Relaxed structures from a DFT study of one Nb atom on free-standing monolayer h-BN with a single B vacancy whose 3 rim atoms are replaced by O

They can include metastable forms and reference structures, such as a clean host or a free molecule. Learned potentials proposed many of the starting structures, and made any amorphous part.

A slab (B35N33NbO3, net moment 1 μB), relaxed in r2SCAN+rVV10:
72
Lattice="14.9964 0 0 -7.4982 12.9873 0 0 0 14" pbc="T T F"
N 2.429 1.404 5.895
N 4.957 1.425 5.903
N 7.468 1.428 5.908
N 9.978 1.426 5.914
N 12.504 1.411 5.917
O -0.032 1.526 5.9
B 3.694 2.134 5.901
B 6.212 2.147 5.907
B 8.722 2.148 5.912
B 11.238 2.139 5.913
B -1.252 2.167 5.915
B 1.191 2.16 5.901
N -1.28 3.603 5.903
N 1.219 3.6 5.901
N 3.711 3.582 5.903
N 6.216 3.59 5.908
N 8.719 3.591 5.91
N 11.224 3.585 5.907
B -0.029 4.324 5.905
B 2.47 4.315 5.904
B 4.965 4.308 5.908
B 7.468 4.313 5.911
B 9.97 4.31 5.91
B 12.465 4.318 5.908
N -2.53 5.758 5.908
N -0.029 5.762 5.906
N 2.471 5.757 5.906
N 4.97 5.755 5.91
N 7.468 5.757 5.911
N 9.967 5.756 5.91
B -1.28 6.48 5.909
B 1.222 6.48 5.908
B 3.721 6.476 5.91
B 6.221 6.481 5.914
B 8.716 6.481 5.912
B 11.217 6.477 5.911
N -3.777 7.919 5.911
N -1.278 7.921 5.91
N 1.221 7.921 5.91
N 3.72 7.919 5.911
N 6.223 7.93 5.918
N 8.716 7.929 5.912
B -2.527 8.64 5.911
B -0.029 8.643 5.911
B 2.47 8.641 5.914
B 4.968 8.637 5.92
B 9.971 8.638 5.913
B 7.47 8.664 5.919
N -5.019 10.079 5.909
N -2.524 10.083 5.909
N -0.028 10.086 5.91
N 2.467 10.084 5.916
N 4.962 10.08 5.93
N 7.473 10.125 5.923
B -6.248 10.821 5.921
B -3.77 10.802 5.909
B -1.277 10.807 5.909
B 1.219 10.808 5.913
B 3.712 10.802 5.931
O -6.194 12.198 5.906
N -3.772 12.245 5.905
N 3.712 12.246 5.928
N -1.278 12.25 5.907
N 1.219 12.251 5.909
B -5.032 12.94 5.904
B -2.527 12.971 5.906
B -0.03 12.973 5.909
B 2.465 12.973 5.917
B 6.198 10.805 5.985
O 6.139 12.204 6.026
B 4.957 12.954 5.982
Nb 6.955 12.677 8.105

A slab (B35N33NbO3, net moment 3 μB), relaxed in r2SCAN+rVV10:
72
Lattice="14.9964 0 0 -7.4982 12.9873 0 0 0 14" pbc="T T F"
B 4.995 0.006 5.926
B 7.491 0.006 5.916
B 9.987 0.004 5.91
N 2.455 1.431 5.925
N 4.98 1.447 5.923
N 7.491 1.448 5.915
N 10.002 1.445 5.908
N 12.529 1.424 5.899
O -0.006 1.546 5.906
B -1.23 2.181 5.906
B 1.214 2.188 5.923
B 3.721 2.159 5.922
B 6.236 2.168 5.919
B 8.746 2.168 5.912
B 11.264 2.154 5.905
N -1.257 3.62 5.906
N 1.242 3.623 5.911
N 3.735 3.605 5.915
N 6.239 3.611 5.916
N 8.742 3.61 5.912
N 11.247 3.602 5.907
B -0.009 4.344 5.911
B 2.493 4.338 5.915
B 4.988 4.33 5.916
B 7.491 4.333 5.915
B 9.994 4.328 5.912
B 12.488 4.335 5.909
N -2.509 5.777 5.911
N -0.009 5.782 5.911
N 2.492 5.779 5.914
N 4.991 5.776 5.915
N 7.49 5.778 5.916
N 9.989 5.775 5.914
B -1.26 6.5 5.913
B 1.242 6.5 5.915
B 3.742 6.497 5.916
B 6.242 6.502 5.916
B 8.738 6.502 5.918
B 11.238 6.496 5.914
N -3.758 7.939 5.916
N -1.259 7.942 5.916
N 1.24 7.942 5.915
N 3.739 7.939 5.914
N 6.243 7.949 5.915
N 8.735 7.95 5.922
B -2.508 8.661 5.92
B -0.009 8.663 5.917
B 2.489 8.661 5.915
B 4.988 8.658 5.916
B 7.488 8.684 5.922
B 9.99 8.658 5.925
N -5 10.1 5.936
N -2.505 10.104 5.924
N -0.01 10.106 5.916
N 2.486 10.103 5.913
N 4.981 10.099 5.912
N 7.486 10.145 5.926
B -3.75 10.822 5.939
B -1.257 10.828 5.921
B 1.239 10.827 5.915
B 3.731 10.822 5.913
B 6.21 10.841 5.925
O 6.156 12.218 5.912
N -3.75 12.267 5.938
N -1.257 12.271 5.918
N 1.24 12.27 5.912
N 3.734 12.265 5.908
B 4.994 12.961 5.909
B -6.236 10.825 5.989
O -6.178 12.224 6.03
B -4.995 12.974 5.99
Nb -7.005 12.706 8.101

A slab (B35N33NbO3, net moment 3 μB), relaxed in r2SCAN+rVV10:
72
Lattice="14.9964 0 0 -7.4982 12.9873 0 0 0 14" pbc="T T F"
O -5.29 12.934 5.763
Nb -6.965 12.611 6.428
B 2.564 0.074 7.213
B 8.675 10.773 7.411
O 0.021 1.527 7.629
N -5.042 10.088 7.62
N -3.759 12.263 7.634
N 2.489 1.487 7.727
B -3.79 10.828 7.667
O 6.158 12.159 7.71
N 12.542 1.39 7.792
B -1.226 2.166 7.788
B 1.276 2.203 7.815
B 9.968 8.663 7.836
N -2.533 10.095 7.831
B 4.982 12.929 7.827
B -2.531 12.972 7.826
N 4.983 1.438 7.915
N 10.006 1.421 7.936
B 11.262 2.131 7.885
B 3.735 2.17 7.935
N -1.252 3.591 7.919
N 11.25 3.575 7.922
B 12.486 4.316 7.94
N -3.776 7.928 7.9
B -2.53 8.657 7.899
N 7.453 10.082 7.918
B 6.199 10.749 7.931
B -1.285 10.813 7.913
N -1.27 12.255 7.922
N 7.491 1.429 7.99
B 6.231 2.149 8.009
B 8.742 2.146 7.985
N 1.238 3.615 8.041
N 8.743 3.588 8.018
B -0.008 4.332 8.016
B 9.991 4.308 7.98
N -2.516 5.756 7.97
N 9.985 5.751 7.988
B -1.272 6.489 8.01
B 8.734 6.482 8.037
B 11.227 6.487 7.954
N -1.276 7.929 7.988
N 8.725 7.924 7.974
B -0.028 8.649 8.039
N -0.028 10.09 8.003
B 1.219 10.807 8.036
N 3.738 12.239 7.964
N 1.235 12.251 7.997
B -0.024 12.972 7.971
B 2.481 12.968 7.967
N 3.738 3.606 8.127
N 6.24 3.593 8.108
B 2.495 4.327 8.136
B 7.489 4.312 8.093
N -0.02 5.766 8.072
N 7.488 5.755 8.132
B 1.231 6.486 8.143
N 1.224 7.926 8.132
B 7.476 8.644 8.054
N 2.471 10.085 8.106
N 4.962 10.07 8.119
B 3.717 10.793 8.067
B 4.99 4.316 8.168
N 2.48 5.765 8.205
N 4.986 5.759 8.237
B 3.733 6.477 8.238
B 6.237 6.476 8.2
N 3.724 7.919 8.234
N 6.23 7.919 8.199
B 2.474 8.641 8.165
B 4.976 8.625 8.2

A slab (B35N33NbO3, net moment 3 μB), relaxed in r2SCAN+rVV10:
72
Lattice="14.9964 0 0 -7.4982 12.9873 0 0 0 14" pbc="T T F"
O -6.01 12.588 5.655
B 2.524 0.036 6.408
B 6.215 10.709 6.624
N -3.767 12.253 6.75
N 2.48 1.456 6.823
N 4.97 10.064 6.785
N 4.987 1.433 6.9
B 1.259 2.195 6.913
B 3.739 2.161 6.922
N 6.245 7.915 6.931
B 4.984 8.629 6.896
B -2.517 12.971 6.873
N 7.497 1.432 6.994
O -0.001 1.531 6.998
B 6.242 2.148 6.96
B 8.752 2.148 7.027
N -1.248 3.618 7.007
N 1.246 3.618 6.979
N 3.745 3.603 6.994
N 6.245 3.592 6.985
N 8.749 3.592 7.003
N 11.25 3.602 6.993
B -0.001 4.344 6.992
B 2.504 4.332 6.99
B 4.998 4.316 6.992
B 7.497 4.309 6.995
B 9.996 4.316 6.996
B 12.49 4.332 6.995
N -2.498 5.768 6.985
N -0.001 5.777 6.99
N 2.496 5.768 6.998
N 4.996 5.758 6.987
N 7.497 5.754 6.996
N 9.998 5.758 7.002
B -1.253 6.497 6.991
B 1.25 6.497 6.989
B 3.747 6.481 6.988
B 6.247 6.471 6.973
B 8.748 6.471 7.019
B 11.247 6.481 6.998
N -3.743 7.919 7.02
N -1.251 7.936 6.998
N 1.249 7.936 6.983
N 3.741 7.919 6.968
B 7.497 8.614 6.999
B -2.5 8.657 7.009
B -0.001 8.659 6.99
B 2.498 8.657 6.976
N -2.504 10.098 6.982
N -0.001 10.098 6.991
N 2.502 10.099 7.005
N 7.497 10.075 7
B -3.756 10.825 6.974
B -1.253 10.818 6.967
B 1.251 10.818 7.018
B 3.753 10.825 7.018
N -1.257 12.259 6.955
N 1.255 12.259 7.031
Nb 7.497 12.323 7.002
B -0.001 12.976 6.993
N 10.007 1.433 7.089
B -1.262 2.195 7.078
B 11.255 2.161 7.067
N 8.75 7.915 7.064
B 10.011 8.629 7.097
B 2.514 12.972 7.117
N 12.514 1.456 7.169
N -4.971 10.064 7.211
N 3.764 12.253 7.244
B 8.78 10.709 7.376
B 12.468 0.037 7.588
O 6.004 12.591 8.345
